Relaxed surfaces of AgCuZnGeS4 (I-4)

Miller indices refer to the conventional cell with roughly a = 5.6 Å, c = 10.3 Å. A slab's termination, or an adsorbate's site, needn't be the most stable one. Unless it was free, the lattice is the bulk crystal's, which may come from another functional.

A (110) slab with CO added as an adsorbate (6 Ag, 1 C, 6 Cu, 6 Ge, 1 O, 24 S and 6 Zn atoms), relaxed in r2SCAN with the first 28 atoms held:
50
Lattice="7.8589 0 0 0 10.325 0 0 0 26.1884" pbc="T T F"
S 3.881 9.249 5.848
S 0.154 4.103 5.901
Cu 2.686 7.717 6.688
Zn 1.258 2.551 6.858
S 6.261 6.742 7.651
S 5.574 1.459 7.751
Ge 7.821 5.228 7.814
Ge 3.976 10.226 7.764
S 1.946 6.305 8.081
S 2.03 1.073 8.208
Ag 7.53 0.128 8.252
Ag 4.344 5.471 8.326
S 7.803 3.809 9.604
S 4.04 8.979 9.666
Zn 5.854 2.471 9.839
Cu 5.886 7.568 9.757
Cu 1.875 2.604 9.941
Zn 2.065 7.751 9.906
S 3.871 3.742 10.048
S 7.847 8.832 10.112
S 1.777 1.299 11.825
Ag 0.012 5.1 11.814
Ge 3.925 5.09 11.844
S 5.701 6.457 11.806
Ge 0.004 10.253 11.844
S 6.087 1.295 11.882
S 2.153 6.462 11.864
Ag 3.917 10.263 11.874
S 3.937 3.665 13.568
S 0.049 8.92 13.656
Zn 1.855 2.595 13.773
Cu 2.03 7.757 13.76
Cu 5.878 2.388 13.938
Zn 5.924 7.634 13.865
S 7.729 3.788 13.987
S 3.952 8.977 14.088
Ag 7.488 0.362 15.353
Ag 4.273 5.282 15.431
S 1.901 6.187 15.457
S 1.967 1.318 15.706
Ge 3.888 0.103 15.851
Ge 7.816 5.006 15.887
S 6.235 6.587 15.944
S 5.508 1.557 16.037
Zn 2.611 7.719 16.778
Cu 1.764 2.539 17.573
S 0.107 3.983 17.759
S 3.671 9.285 17.76
C 2.827 2.211 19.011
O 3.497 2.085 19.916

A (110) slab (6 Ag, 6 Cu, 6 Ge, 24 S and 6 Zn atoms), relaxed in HSE06+D4 with the first 28 atoms held:
48
Lattice="7.8589 0 0 0 10.325 0 0 0 26.1884" pbc="T T F"
S 3.881 9.249 5.848
S 0.154 4.103 5.901
Cu 2.686 7.717 6.688
Zn 1.258 2.551 6.858
S 6.261 6.742 7.651
S 5.574 1.459 7.751
Ge 7.821 5.228 7.814
Ge 3.976 10.226 7.764
S 1.946 6.305 8.081
S 2.03 1.073 8.208
Ag 7.53 0.128 8.252
Ag 4.344 5.471 8.326
S 7.803 3.809 9.604
S 4.04 8.979 9.666
Zn 5.854 2.471 9.839
Cu 5.886 7.568 9.757
Cu 1.875 2.604 9.941
Zn 2.065 7.751 9.906
S 3.871 3.742 10.048
S 7.847 8.832 10.112
S 1.777 1.299 11.825
Ag 0.012 5.1 11.814
Ge 3.925 5.09 11.844
S 5.701 6.457 11.806
Ge 0.004 10.253 11.844
S 6.087 1.295 11.882
S 2.153 6.462 11.864
Ag 3.917 10.263 11.874
S 3.934 3.682 13.556
S 0.046 8.923 13.623
Cu 2.054 7.796 13.728
Zn 1.864 2.605 13.758
Zn 5.932 7.648 13.825
Cu 5.904 2.42 13.919
S 7.757 3.834 14.006
S 3.998 8.993 14.071
Ag 7.451 0.288 15.371
Ag 4.257 5.266 15.431
S 1.897 6.234 15.447
S 1.998 1.141 15.562
Ge 3.968 0.08 15.836
Ge 7.814 5.088 15.876
S 6.213 6.625 15.902
S 5.528 1.574 16.027
Zn 2.636 7.734 16.801
Cu 1.284 2.57 16.978
S 3.77 9.288 17.74
S 0.056 4.119 17.785
